Relaxed point defects in Ba15Lu15ScIr4O45 (P1)

Each is one defect in a periodic cell, named by the atoms that it adds and removes. Nearby atoms may have rearranged, and its site needn't be the most stable one. Unless it was free, the lattice is the bulk crystal's, which may come from another functional.

One O vacancy (Ba15Ir4Lu15O44Sc, charge +2), relaxed in r2SCAN:
79
Lattice="-10.217 0.0002 0.0001 3.4058 -5.8982 -8.1671 1.7022 -8.8473 8.1687" pbc="T T T"
Ir -0.032 -5.908 -7.15
Ba -3.393 -5.968 -6.321
O -5.987 -7.469 -5.821
O -0.871 -7.313 -5.831
O 1.621 -5.85 -5.828
O -5.707 -4.482 -5.795
O -0.896 -4.5 -5.846
Lu -1.735 -8.865 -4.57
Lu -6.805 -5.871 -4.572
Lu -5.137 -8.826 -4.2
Lu -0.007 -5.933 -4.207
O -1.101 -10.487 -3.019
O -6.141 -10.316 -2.982
O -3.366 -8.766 -2.993
O -0.776 -7.571 -3.031
O -5.914 -7.213 -2.992
O 1.765 -5.924 -2.981
O -0.862 -4.388 -2.984
O -6.156 -4.309 -2.974
O -3.323 -2.987 -2.981
Ba -3.534 -11.769 -2.355
Ba -3.418 -5.916 -2.357
Ba 1.691 -8.765 -2.33
Ba -8.624 -3.095 -2.349
Lu 3.329 -11.827 -1.493
Lu -1.726 -8.877 -1.491
Lu -6.809 -5.858 -1.485
Lu -1.712 -2.99 -1.477
O -2.422 -13.191 -0.331
O 2.503 -10.284 -0.253
O 2.499 -7.408 -0.26
O -7.749 -1.545 -0.295
O 2.489 -13.329 -0.224
O -5.115 -11.925 -0.245
O -2.714 -10.29 -0.206
O 0.018 -8.911 -0.248
Ba -5.155 -8.83 -0.243
O -2.571 -7.317 -0.244
O -5.054 -5.935 -0.216
O -2.62 -4.49 -0.242
O -7.695 -4.389 -0.206
O 0.035 -3.027 -0.214
O -2.552 -1.45 -0.198
Ba -0.011 -5.919 -0.05
Ba 0.026 -11.805 0.029
Ba -5.065 -2.981 0.004
Ba -0.078 -0.049 -0.017
Sc -3.416 -11.836 0.945
Ir 1.675 -8.857 0.991
Ir -3.388 -5.887 1.009
Ir -8.526 -2.973 1.022
Ba 3.326 -11.805 1.827
Ba -1.649 -8.832 1.835
Ba -6.852 -5.912 1.831
Ba -1.673 -2.907 1.854
O -6.907 -8.815 2.243
O -4.466 -10.577 2.326
O 0.858 -7.456 2.338
O -1.726 -5.748 2.287
O -4.139 -4.398 2.291
O 0.955 -4.403 2.342
O -6.888 -2.954 2.329
O -1.783 -11.596 2.373
O 0.92 -10.262 2.352
O -4.148 -7.294 2.507
Lu -5.145 -8.918 3.385
Lu 0.004 -11.79 3.603
Lu 0.011 -5.901 3.588
Lu -3.334 -5.773 3.826
Lu -3.394 -11.735 3.989
Lu 1.755 -8.819 3.967
O -3.957 -9.803 4.999
O -6.539 -8.549 5.049
O -1.712 -6.163 5.123
O 0.899 -10.38 5.198
O 0.9 -7.259 5.151
Ba -1.558 -8.928 5.832
Lu -5.13 -8.966 6.706
O -3.356 -8.9 7.89

One Ba vacancy (Ba14Ir4Lu15O45Sc, charge -2), loosely relaxed in r2SCAN:
79
Lattice="-10.217 0.0002 0.0001 3.4058 -5.8982 -8.1671 1.7022 -8.8473 8.1687" pbc="T T T"
Ir -0.025 -5.858 -7.164
Ba -3.382 -5.931 -6.35
O -5.735 -7.33 -5.84
O -0.986 -7.194 -5.84
O 1.608 -5.826 -5.848
O -0.758 -4.396 -5.84
O -6.086 -4.266 -5.801
Lu -1.66 -8.856 -4.607
Lu -6.836 -5.93 -4.605
Lu -5.1 -8.847 -4.238
Lu 0.001 -5.895 -4.227
O -3.308 -8.608 -3.05
O -0.648 -7.579 -3.06
O -5.769 -10.511 -3.023
O -1.096 -10.389 -3.02
O -6.214 -7.457 -3.018
O 1.784 -5.663 -3.031
O -5.757 -4.678 -3.048
O -1.095 -4.475 -3.007
O -3.341 -2.691 -2.977
Ba -3.406 -11.773 -2.35
Ba 1.698 -8.825 -2.412
Ba -3.406 -5.899 -2.374
Ba -8.534 -2.983 -2.352
Lu 3.392 -11.786 -1.517
Lu -1.673 -8.823 -1.512
Lu -6.824 -5.908 -1.507
Lu -1.716 -2.954 -1.361
O 2.526 -13.296 -0.254
O 2.481 -10.298 -0.253
O -2.599 -7.351 -0.26
O -5.071 -5.901 -0.259
O -2.609 -4.541 -0.296
O 0.107 -2.952 -0.278
O -7.691 -1.509 -0.262
O -2.626 -1.377 -0.275
O -2.558 -13.238 -0.25
O -5.091 -11.71 -0.23
O -2.515 -10.356 -0.233
O 0.055 -8.809 -0.245
O 2.576 -7.453 -0.239
O -7.697 -4.406 -0.244
Ba -5.135 -8.804 -0.054
Ba 0.026 -11.797 -0.013
Ba -0.094 -5.737 0.079
Ba -4.927 -2.96 0.087
Ba -0.108 -0.211 0.096
Sc -3.409 -11.807 0.962
Ir 1.697 -8.854 1.01
Ir -3.432 -5.933 0.997
Ir -8.475 -2.949 1.002
Ba 3.376 -11.82 1.841
Ba -1.674 -8.813 1.832
Ba -6.833 -5.878 1.826
O -4.043 -10.29 2.35
O 0.781 -10.216 2.347
O -6.883 -8.989 2.324
O 0.971 -7.392 2.341
O -4.333 -7.292 2.297
O -1.782 -6.113 2.321
O -4.284 -4.538 2.316
O 0.969 -4.392 2.321
O -6.844 -3.011 2.316
O -1.776 -11.974 2.389
Lu -0.01 -11.795 3.649
Lu -5.106 -8.849 3.559
Lu -0.014 -5.859 3.56
Lu -3.401 -5.897 3.926
Lu -3.418 -11.811 3.997
Lu 1.693 -8.839 3.979
O -4.62 -10.42 5.101
O -6.734 -8.504 5.115
O -4.034 -7.598 5.107
O 0.547 -7.414 5.11
O -1.626 -5.592 5.111
O 1.012 -10.486 5.192
Ba -1.688 -8.855 5.805
Lu -5.119 -8.865 6.647
O -3.37 -8.835 7.899

One Lu vacancy (Ba15Ir4Lu14O45Sc, charge -3), loosely relaxed in r2SCAN:
79
Lattice="-10.217 0.0002 0.0001 3.4058 -5.8982 -8.1671 1.7022 -8.8473 8.1687" pbc="T T T"
Ir -0.021 -5.872 -7.14
Ba -3.369 -5.947 -6.335
O 1.649 -5.982 -5.879
O -6.118 -4.283 -5.853
O -5.766 -7.364 -5.834
O -0.924 -7.263 -5.848
O -0.708 -4.346 -5.806
Lu -1.672 -8.861 -4.571
Lu -6.808 -5.919 -4.616
Lu -5.08 -8.824 -4.181
Lu 0.03 -5.904 -4.246
O 1.795 -11.408 -3.07
O 1.81 -5.606 -3.057
O -5.67 -4.751 -3.087
O -1.01 -4.522 -3.072
O -3.462 -2.71 -3.077
O -5.737 -10.516 -3.018
O -1.156 -10.433 -3.011
O -3.305 -8.527 -3.013
O -0.601 -7.598 -3.046
O -6.311 -7.495 -3.04
Ba -3.424 -11.778 -2.342
Ba 1.693 -8.826 -2.332
Ba -3.243 -5.611 -2.268
Ba 1.36 -2.99 -2.276
Lu 3.369 -11.799 -1.508
Lu -1.704 -8.809 -1.493
Lu -6.786 -5.877 -1.532
O -2.566 -13.273 -0.28
O 2.618 -7.436 -0.252
O 2.553 -13.319 -0.234
O -5.098 -11.709 -0.249
O -2.518 -10.353 -0.226
O 2.463 -10.317 -0.23
O 0.035 -8.754 -0.233
O -2.617 -7.356 -0.217
O -5.064 -5.842 -0.229
O -7.721 -4.421 -0.244
O -7.666 -1.524 -0.239
Ba -0.087 -5.722 -0.11
O -2.527 -4.544 -0.111
Ba -4.904 -2.952 -0.101
O 0.095 -2.896 -0.107
O -2.648 -1.441 -0.126
Ba -0.106 -0.223 -0.137
Ba -5.115 -8.788 -0.036
Ba 0.025 -11.83 0.113
Sc -3.393 -11.829 0.949
Ir 1.691 -8.835 0.996
Ir -8.456 -2.95 1.037
Ir -3.429 -5.93 1.052
Ba -1.702 -2.962 1.698
Ba -6.826 -5.855 1.817
Ba 3.372 -11.827 1.862
Ba -1.675 -8.823 1.866
O -1.777 -12.014 2.336
O -4.059 -10.288 2.319
O 0.731 -10.173 2.315
O -6.877 -9.011 2.291
O 0.978 -7.33 2.287
O 0.845 -4.31 2.347
O -4.416 -7.263 2.362
O -1.784 -6.064 2.352
O -4.131 -4.459 2.362
O -6.815 -3.08 2.375
Lu -5.123 -8.877 3.567
Lu 0.001 -5.865 3.57
Lu -0.026 -11.787 3.814
Lu 1.713 -8.787 3.911
Lu -3.488 -11.823 3.955
Lu -3.402 -5.948 3.996
O -4.782 -10.518 5.072
O 1.015 -10.361 5.086
O -6.722 -8.434 5.101
O -3.912 -7.734 5.096
O 0.557 -7.395 5.107
Ba -1.505 -9.101 5.888
Lu -5.086 -8.911 6.627
O -3.37 -8.865 7.926

One Lu vacancy (Ba15Ir4Lu14O45Sc, charge -2, atomic moments summing to 0.9 μB), loosely relaxed in r2SCAN:
79
Lattice="-10.217 0.0002 0.0001 3.4058 -5.8982 -8.1671 1.7022 -8.8473 8.1687" pbc="T T T"
Ir -0.019 -5.879 -7.144
Ba -3.38 -5.92 -6.32
O -0.917 -7.256 -5.864
O 1.648 -5.978 -5.883
O -6.106 -4.29 -5.853
O -5.772 -7.368 -5.838
O -0.712 -4.368 -5.837
Lu -1.678 -8.861 -4.578
Lu -6.805 -5.917 -4.612
Lu -5.085 -8.823 -4.174
Lu 0.037 -5.907 -4.238
O 1.794 -11.412 -3.074
O -0.603 -7.601 -3.057
O 1.813 -5.603 -3.052
O -5.667 -4.751 -3.079
O -1.015 -4.522 -3.089
O -3.455 -2.709 -3.08
O -5.743 -10.519 -3.021
O -1.16 -10.428 -3.021
O -3.304 -8.521 -3.024
O -6.308 -7.493 -3.035
Ba -3.429 -11.78 -2.343
Ba 1.693 -8.828 -2.332
Ba -3.241 -5.605 -2.269
Ba 1.354 -2.989 -2.278
Lu 3.363 -11.801 -1.506
Lu -1.708 -8.807 -1.497
Lu -6.784 -5.878 -1.528
O -2.567 -13.278 -0.277
O 2.545 -13.327 -0.214
O -5.105 -11.722 -0.248
O -2.525 -10.35 -0.233
O 2.463 -10.314 -0.226
O 0.033 -8.758 -0.235
O -2.617 -7.353 -0.205
O 2.604 -7.428 -0.244
O -5.057 -5.843 -0.212
O -7.715 -4.417 -0.232
O -7.664 -1.529 -0.217
Ba -0.06 -5.766 -0.099
O -2.521 -4.546 -0.084
Ba -4.946 -2.956 -0.103
O 0.1 -2.896 -0.084
O -2.657 -1.439 -0.101
Ba -0.088 -0.189 -0.133
Ba -5.117 -8.8 -0.044
Ba 0.016 -11.819 0.096
Sc -3.396 -11.825 0.949
Ir 1.692 -8.835 0.994
Ir -3.419 -5.922 1.049
Ir -8.462 -2.948 1.036
Ba -1.695 -2.957 1.728
Ba -6.827 -5.876 1.824
Ba 3.378 -11.807 1.87
Ba -1.669 -8.845 1.864
O -1.774 -11.997 2.33
O -4.067 -10.29 2.317
O 0.75 -10.18 2.303
O -6.876 -8.992 2.286
O -4.398 -7.257 2.34
O 0.976 -7.334 2.282
O -1.787 -6.059 2.341
O -4.13 -4.457 2.35
O 0.85 -4.309 2.335
O -6.822 -3.076 2.351
Lu -5.121 -8.873 3.563
Lu 0.001 -5.867 3.57
Lu -0.025 -11.786 3.802
Lu 1.715 -8.788 3.917
Lu -3.487 -11.823 3.957
Lu -3.402 -5.944 4.002
O -4.784 -10.515 5.073
O 1.012 -10.365 5.082
O -6.72 -8.439 5.103
O -3.91 -7.735 5.092
O 0.55 -7.397 5.108
Ba -1.504 -9.105 5.886
Lu -5.087 -8.911 6.626
O -3.37 -8.871 7.934

One Sc vacancy (Ba15Ir4Lu15O45, charge -3), loosely relaxed in r2SCAN:
79
Lattice="-10.217 0.0002 0.0001 3.4058 -5.8982 -8.1671 1.7022 -8.8473 8.1687" pbc="T T T"
Ir -0.004 -5.922 -7.159
Ba -3.441 -5.869 -6.356
O -0.981 -7.231 -5.86
O -5.795 -7.372 -5.816
O 1.614 -6.113 -5.811
O -0.634 -4.417 -5.825
O -6.315 -4.279 -5.699
Lu -1.696 -8.843 -4.621
Lu -6.841 -5.927 -4.535
Lu -5.079 -8.851 -4.188
Lu 0.024 -5.913 -4.214
O -5.737 -10.551 -3.054
O -1.233 -10.405 -3.094
O -3.28 -8.387 -3.107
O -0.507 -7.661 -3.137
O -6.201 -7.476 -2.982
O 1.781 -5.671 -2.983
O -5.748 -4.658 -3.01
O -1.057 -4.503 -2.983
O -3.321 -2.691 -2.99
Ba -3.441 -5.786 -2.364
Ba -8.498 -2.977 -2.352
Ba 1.753 -8.815 -2.312
Ba -3.417 -11.809 -2.108
Lu -1.672 -8.748 -1.551
Lu 3.254 -11.821 -1.528
Lu -6.769 -5.92 -1.477
Lu -1.678 -2.916 -1.485
O -2.539 -13.399 -0.291
O 2.562 -13.402 -0.27
O -5.266 -11.756 -0.334
O -2.467 -10.221 -0.33
O 0.063 -8.67 -0.254
O -2.61 -7.293 -0.283
O -7.587 -1.616 -0.258
O 2.362 -10.344 -0.239
O -7.592 -7.444 -0.192
O -5.047 -5.756 -0.227
O -2.482 -4.477 -0.232
O -7.742 -4.439 -0.228
O 0.056 -2.884 -0.22
O -2.665 -1.505 -0.215
Ba -5.1 -2.955 -0.059
Ba 0.02 -5.867 -0.018
Ba -4.995 -14.501 0.07
Ba -0.294 -11.82 0.102
Ba -4.96 -9.088 0.076
Ir 1.696 -8.841 1.019
Ir -3.39 -5.87 0.996
Ir -8.506 -2.962 1.012
Ba 3.409 -11.799 1.794
Ba -1.72 -8.859 1.802
Ba -1.676 -2.925 1.847
Ba -6.784 -5.927 1.863
O -6.884 -9.03 2.338
O 1.069 -7.316 2.33
O -4.383 -7.179 2.321
O -1.753 -6.059 2.289
O -4.069 -4.381 2.3
O 0.75 -4.277 2.319
O -6.873 -3.151 2.316
O 0.724 -10.177 2.355
O -1.661 -12.194 2.482
O -3.915 -10.086 2.457
Lu 0.039 -11.833 3.622
Lu -5.109 -8.81 3.6
Lu -0.001 -5.873 3.563
Lu -3.418 -11.808 3.723
Lu -3.432 -5.873 3.947
Lu 1.689 -8.833 3.978
O -1.643 -5.437 5.009
O -4.642 -10.47 5.067
O -3.988 -7.604 5.125
O 0.405 -7.473 5.065
O 1.065 -10.506 5.169
O -6.764 -8.533 5.156
Ba -1.718 -8.938 5.8
Lu -5.075 -8.926 6.636
O -3.342 -8.845 7.917

One Ir vacancy (Ba15Ir3Lu15O45Sc, charge -3), loosely relaxed in r2SCAN:
79
Lattice="-10.217 0.0002 0.0001 3.4058 -5.8982 -8.1671 1.7022 -8.8473 8.1687" pbc="T T T"
Ir 0.013 -5.924 -7.165
Ba -3.331 -5.939 -6.318
O -5.769 -7.315 -5.874
O -0.92 -7.254 -5.86
O 1.638 -6.111 -5.858
O -0.695 -4.449 -5.819
Lu -1.703 -8.83 -4.609
Lu -6.814 -5.886 -4.63
Lu -5.133 -8.816 -4.217
Lu 0.033 -5.91 -4.194
O -3.342 -8.374 -3.167
O -5.672 -10.564 -3.051
O -1.31 -10.422 -3.104
O -0.623 -7.609 -3.073
O -6.334 -7.465 -3.079
O 1.825 -5.453 -3.105
O -5.607 -4.735 -3.128
O 1.748 -11.448 -3.037
O -1.089 -4.534 -2.985
O -3.324 -2.716 -2.96
Ba -3.419 -11.89 -2.367
Ba -8.547 -2.843 -2.382
Ba -3.364 -5.862 -2.313
Ba 1.682 -8.839 -2.131
Lu -6.784 -5.802 -1.553
Lu 3.422 -11.874 -1.54
Lu -1.854 -8.85 -1.527
Lu -1.656 -2.974 -1.482
O 2.604 -13.411 -0.274
O -2.494 -10.454 -0.258
O 2.559 -10.436 -0.307
O -0.147 -8.775 -0.347
O -7.585 -7.266 -0.318
O -7.725 -4.346 -0.283
O -2.673 -13.349 -0.166
O -5.073 -11.795 -0.243
O -2.758 -7.388 -0.243
O -5.058 -5.729 -0.248
O -2.488 -4.496 -0.198
O 0.064 -2.823 -0.23
O -7.594 -1.544 -0.249
O -2.618 -1.491 -0.235
Ba 0.13 -11.531 0.045
Ba 0.153 -6.097 0.042
Ba -5.078 -2.927 -0.037
Ba -5.453 -8.831 0.107
Sc -3.41 -11.799 0.972
Ir -3.424 -5.886 1.016
Ir -8.499 -2.917 0.991
Ba 3.303 -11.813 1.816
Ba -1.646 -8.761 1.797
Ba -6.841 -5.87 1.817
Ba -1.681 -2.984 1.861
O -1.778 -6.052 2.33
O -4.05 -4.367 2.322
O 0.731 -4.226 2.32
O -6.859 -3.091 2.282
O -4.525 -13.017 2.372
O -1.813 -12.177 2.421
O -3.862 -10.235 2.41
O -4.415 -7.201 2.356
O 1.187 -7.15 2.448
O 0.491 -10.201 2.461
O -6.751 -9.304 2.499
Lu -0.042 -11.851 3.626
Lu -5.046 -8.877 3.623
Lu 0.005 -5.854 3.592
Lu 1.692 -8.868 3.729
Lu -3.384 -11.814 3.987
Lu -3.429 -5.872 3.973
O 0.448 -7.524 5.055
O 1.063 -10.548 5.166
O -4.499 -10.413 5.191
O -6.742 -8.571 5.189
O -4.04 -7.549 5.176
Ba -1.693 -8.887 5.8
Lu -5.083 -8.821 6.687
O -3.342 -8.816 7.935
Ba 1.695 -8.88 8.083

One interstitial O atom (Ba15Ir4Lu15O46Sc, charge -2), loosely relaxed in r2SCAN:
81
Lattice="-10.217 0.0002 0.0001 3.4058 -5.8982 -8.1671 1.7022 -8.8473 8.1687" pbc="T T T"
Ir -0.001 -5.899 -7.175
Ba -3.373 -5.945 -6.338
O -5.791 -7.323 -5.884
O 1.633 -5.954 -5.85
O -0.736 -4.449 -5.855
O -0.893 -7.285 -5.845
O -6.084 -4.278 -5.766
Lu -1.747 -8.857 -4.576
Lu -6.806 -5.928 -4.577
O 2.786 -9.435 -4.4
Lu -5.28 -8.903 -4.243
Lu -0.009 -5.912 -4.214
O -1.164 -4.503 -3.067
O -3.319 -2.598 -3.051
O -1.075 -10.367 -3.007
O -3.351 -8.669 -3.027
O -0.733 -7.546 -3.041
O 1.773 -5.708 -3.019
O -5.818 -4.568 -2.98
O -5.588 -10.634 -2.899
O -6.003 -7.326 -2.934
Ba -3.37 -11.791 -2.351
Ba -3.464 -5.967 -2.376
Ba -8.514 -2.966 -2.353
Ba 1.663 -8.81 -2.314
Lu 3.432 -11.81 -1.493
Lu -1.719 -8.827 -1.496
Lu -6.816 -5.9 -1.491
Lu -1.72 -2.957 -1.524
O -2.64 -4.481 -0.313
O -7.653 -4.359 -0.261
O 0.045 -2.995 -0.27
O -7.752 -1.465 -0.268
O -2.577 -1.38 -0.33
O -2.571 -13.258 -0.22
O 2.528 -13.3 -0.204
O -5.089 -11.813 -0.157
O -2.548 -10.352 -0.215
O 2.532 -10.287 -0.213
O -0.011 -8.821 -0.174
O 2.541 -7.395 -0.19
O -2.627 -7.339 -0.243
O -5.083 -5.881 -0.228
Ba 0.06 -11.768 -0.082
Ba -5.141 -8.829 -0.118
Ba 0.019 -5.876 0.031
Ba -5.128 -2.976 -0.037
Ba -0.019 -0.059 -0.025
Sc -3.393 -11.802 0.982
Ir 1.677 -8.842 1.031
Ir -3.43 -5.894 1
Ir -8.482 -2.957 0.985
Ba -1.842 -2.933 1.782
Ba 3.379 -11.807 1.861
Ba -1.687 -8.758 1.865
Ba -6.815 -5.939 1.872
O 1.182 -4.592 2.151
O 0.789 -10.237 2.313
O -6.879 -8.934 2.317
O -4.27 -7.269 2.33
O -1.781 -5.987 2.304
O -4.216 -4.458 2.32
O -6.862 -2.96 2.283
O -1.78 -12.021 2.371
O -4.055 -10.288 2.37
O 0.877 -7.421 2.372
Lu -0.007 -11.807 3.564
Lu -5.112 -8.834 3.563
Lu -0.054 -5.691 3.613
Lu -3.415 -11.785 3.999
Lu 1.677 -8.822 3.978
Lu -3.385 -5.883 3.971
O 1.08 -10.551 5.125
O -4.593 -10.391 5.126
O -6.743 -8.55 5.128
O -4.102 -7.559 5.124
O 0.581 -7.46 5.187
O -1.676 -5.818 5.256
Ba -1.704 -8.777 5.804
Lu -5.118 -8.845 6.65
O -3.367 -8.848 7.913

One interstitial Ba atom (Ba16Ir4Lu15O45Sc, charge +2), loosely relaxed in r2SCAN:
81
Lattice="-10.217 0.0002 0.0001 3.4058 -5.8982 -8.1671 1.7022 -8.8473 8.1687" pbc="T T T"
Ir -0.071 -5.856 -7.147
Ba -3.352 -5.938 -6.369
O -0.911 -7.261 -5.858
O -5.914 -7.395 -5.841
O 1.57 -5.907 -5.837
O -6.02 -4.318 -5.821
O -0.75 -4.412 -5.705
Lu -1.735 -8.88 -4.654
Lu -6.835 -5.903 -4.571
Lu -5.137 -8.799 -4.203
Lu -0.029 -5.935 -4.188
O -1.292 -10.576 -3.328
O -0.645 -7.699 -3.095
O -6.003 -10.353 -2.957
O -3.338 -8.672 -3.026
O -6.156 -7.379 -2.985
O 1.752 -5.787 -3.001
O -5.834 -4.613 -3.016
O -1.048 -4.458 -2.932
O -3.377 -2.696 -2.926
Ba -3.799 -11.61 -2.423
Ba -3.439 -5.898 -2.404
Ba 1.738 -8.775 -2.33
Ba -8.664 -3.18 -2.339
Ba -0.729 -12.398 -1.777
Lu -1.687 -8.855 -1.531
Lu -6.825 -5.888 -1.484
Lu 3.262 -11.724 -1.441
Lu -1.716 -2.939 -1.391
O -2.659 -13.439 -0.271
O -2.298 -10.559 -0.332
O -2.649 -7.41 -0.33
O -5.061 -5.855 -0.304
O -2.557 -4.488 -0.285
O -7.773 -1.652 -0.263
O 2.417 -13.211 -0.186
O -5.119 -11.73 -0.218
O 2.514 -10.189 -0.155
O 0.041 -8.73 -0.203
O 2.574 -7.43 -0.178
O -7.758 -4.437 -0.193
O -0.007 -2.974 -0.151
Ba -5.192 -8.773 -0.136
Ba -5.078 -2.996 -0.056
O -2.611 -1.428 -0.141
Ba 0.002 -5.901 -0.014
Ba -0.043 -0.037 0.018
Ba 0.395 -11.453 0.738
Sc -3.322 -11.859 0.902
Ir -3.412 -5.904 0.86
Ir -8.563 -2.989 1.046
Ir 1.689 -8.76 1.111
Ba 3.611 -11.797 1.936
Ba -1.784 -8.768 1.865
Ba -6.821 -5.864 1.869
Ba -1.715 -2.917 1.897
O -4.426 -7.264 2.086
O -4.122 -4.374 2.123
O -4.052 -10.351 2.229
O -1.69 -5.958 2.162
O -6.905 -3.012 2.305
O -1.737 -11.967 2.43
O -6.914 -8.978 2.357
O 1.041 -7.306 2.448
O 0.817 -4.316 2.402
O 0.727 -9.998 2.627
Lu -5.063 -8.881 3.431
Lu -3.349 -5.926 3.554
Lu -0.031 -5.846 3.619
Lu -0.026 -11.773 3.802
Lu -3.439 -11.812 3.971
Lu 1.809 -8.738 4.097
O -3.462 -7.947 4.514
O -4.912 -10.553 4.941
O -6.483 -8.181 5.063
O -1.752 -5.622 5.084
O 0.696 -7.282 5.24
O 1.052 -10.399 5.322
Ba -1.464 -8.893 5.838
Lu -5.238 -9.201 6.619
O -3.419 -8.931 7.787

One interstitial Lu atom (Ba15Ir4Lu16O45Sc, charge +3), relaxed in r2SCAN:
81
Lattice="-10.217 0.0002 0.0001 3.4058 -5.8982 -8.1671 1.7022 -8.8473 8.1687" pbc="T T T"
Ba 3.087 -6.335 -7.555
Ir -0.034 -5.915 -7.129
Ba -3.415 -6.006 -6.394
O -0.789 -4.466 -5.88
O -0.908 -7.265 -5.821
O -6.112 -4.331 -5.78
O -5.893 -7.414 -5.687
O 1.546 -5.997 -5.674
Lu -1.692 -8.813 -4.573
Lu -6.821 -5.874 -4.396
Lu -5.11 -8.804 -4.146
Lu -0.033 -5.851 -4.149
O -0.956 -4.22 -3.067
O -3.267 -2.527 -3.144
O -5.892 -10.393 -2.955
O -0.919 -10.308 -3.002
O -3.305 -8.709 -2.979
O -0.77 -7.461 -2.99
O -6.096 -7.363 -2.882
O 1.751 -5.723 -2.909
O -5.791 -4.559 -2.934
Ba -3.278 -11.378 -2.533
Ba 1.704 -8.778 -2.361
Ba -3.421 -5.888 -2.343
Ba -8.562 -3.009 -2.289
Lu 3.344 -11.722 -1.502
Lu -1.648 -8.769 -1.47
Lu -1.694 -2.866 -1.505
Lu -6.82 -5.863 -1.407
O -2.71 -13.356 -0.507
O -5.058 -12.157 -0.421
O -2.578 -10.383 -0.285
O -2.603 -4.437 -0.316
O -7.744 -1.486 -0.292
O 2.53 -13.325 -0.231
O 2.523 -10.274 -0.234
O 0.056 -8.826 -0.229
O 2.526 -7.427 -0.206
O -2.584 -7.302 -0.239
O -5.063 -5.897 -0.204
O -7.699 -4.358 -0.154
O -2.663 -1.509 -0.157
Ba 0.032 -11.809 -0.132
Ba -5.126 -8.73 -0.142
O -0.016 -3.032 -0.129
Ba 0.001 -5.861 -0.048
Ba -5.109 -2.985 -0.012
Sc -3.432 -11.888 0.873
Ir 1.691 -8.863 0.978
Ir -3.406 -5.869 0.992
Ir -8.524 -2.931 1.061
Ba 3.376 -11.866 1.84
Ba -1.752 -8.792 1.824
Ba -6.797 -5.873 1.875
Ba -1.843 -3.157 1.887
O -1.818 -12.115 2.232
O -4.086 -10.37 2.23
O -6.847 -8.984 2.232
O 0.797 -10.272 2.347
O 0.886 -7.402 2.283
O -4.257 -7.262 2.261
O -1.757 -5.902 2.315
O -4.229 -4.465 2.33
O 0.887 -4.316 2.369
O -6.881 -2.97 2.362
Lu -0.102 -11.863 3.439
Lu -5.054 -8.859 3.449
Lu 0.028 -5.849 3.566
Lu 1.737 -8.828 3.704
Lu -3.441 -11.8 3.942
Lu -3.368 -5.931 3.946
O -6.655 -8.282 4.915
O -4.733 -10.443 4.996
O -3.92 -7.692 5.042
O 0.89 -7.257 5.085
O -1.584 -5.821 5.117
O 1.255 -9.947 5.677
Ba -1.569 -8.787 5.822
Lu -7.975 -8.089 6.471
Lu -4.946 -8.917 6.564
O -3.327 -8.855 7.9

One interstitial Lu atom (Ba15Ir4Lu16O45Sc, charge +2, atomic moments summing to 0.4 μB), loosely relaxed in r2SCAN:
81
Lattice="-10.217 0.0002 0.0001 3.4058 -5.8982 -8.1671 1.7022 -8.8473 8.1687" pbc="T T T"
Ba 3.088 -6.346 -7.563
Ir -0.049 -5.908 -7.117
Ba -3.424 -5.984 -6.377
O -0.846 -4.475 -5.858
O -0.905 -7.264 -5.816
O -6.076 -4.356 -5.781
O -5.908 -7.428 -5.684
O 1.541 -5.975 -5.673
Lu -1.69 -8.808 -4.573
Lu -6.826 -5.875 -4.403
Lu -5.11 -8.812 -4.142
Lu -0.039 -5.822 -4.148
O -0.865 -4.141 -3.075
O -3.298 -2.714 -3.055
O -5.883 -10.394 -2.953
O -0.913 -10.289 -3.017
O -3.303 -8.721 -2.984
O -0.794 -7.43 -2.989
O -6.082 -7.353 -2.887
O 1.749 -5.723 -2.912
O -5.827 -4.544 -2.945
Ba -3.262 -11.4 -2.548
Ba 1.706 -8.785 -2.373
Ba -3.431 -5.853 -2.354
Ba -8.559 -2.986 -2.285
Lu 3.344 -11.731 -1.511
Lu -1.65 -8.762 -1.475
Lu -1.691 -2.875 -1.487
Lu -6.821 -5.852 -1.417
O -2.734 -13.373 -0.488
O -5.065 -12.142 -0.412
O -2.58 -10.402 -0.318
O 2.548 -10.269 -0.256
O 0.081 -8.835 -0.265
O -2.591 -7.279 -0.276
O -2.586 -4.451 -0.305
O -7.72 -1.505 -0.27
O 2.518 -13.317 -0.226
O 2.525 -7.401 -0.229
O -5.062 -5.886 -0.216
O -7.696 -4.356 -0.154
Ba 0.05 -11.809 -0.126
Ba -5.127 -8.735 -0.142
O -0.011 -3.055 -0.107
O -2.667 -1.524 -0.121
Ba 0.012 -5.872 -0.05
Ba -5.104 -2.979 -0.013
Sc -3.441 -11.878 0.866
Ir 1.728 -8.861 0.951
Ir -3.406 -5.873 0.984
Ir -8.521 -2.94 1.072
Ba 3.376 -11.859 1.836
Ba -1.728 -8.815 1.791
Ba -6.804 -5.888 1.873
Ba -1.833 -3.172 1.9
O -1.819 -12.05 2.231
O -4.139 -10.382 2.214
O 0.966 -10.384 2.231
O -6.855 -8.954 2.233
O 0.97 -7.354 2.24
O -4.26 -7.268 2.261
O -1.754 -5.908 2.295
O -4.224 -4.468 2.331
O 0.881 -4.322 2.382
O -6.877 -2.968 2.368
Lu -0.11 -11.787 3.454
Lu -5.072 -8.854 3.455
Lu 0.019 -5.884 3.559
Lu 1.619 -8.851 3.697
Lu -3.435 -11.798 3.938
Lu -3.365 -5.932 3.941
O -6.695 -8.351 4.911
O -4.684 -10.421 5.011
O -3.993 -7.631 5.081
O 0.904 -7.227 5.094
O -1.592 -5.769 5.114
O 1.242 -9.937 5.785
Ba -1.589 -8.836 5.83
Lu -7.994 -8.091 6.466
Lu -4.961 -8.912 6.58
O -3.359 -8.859 7.934
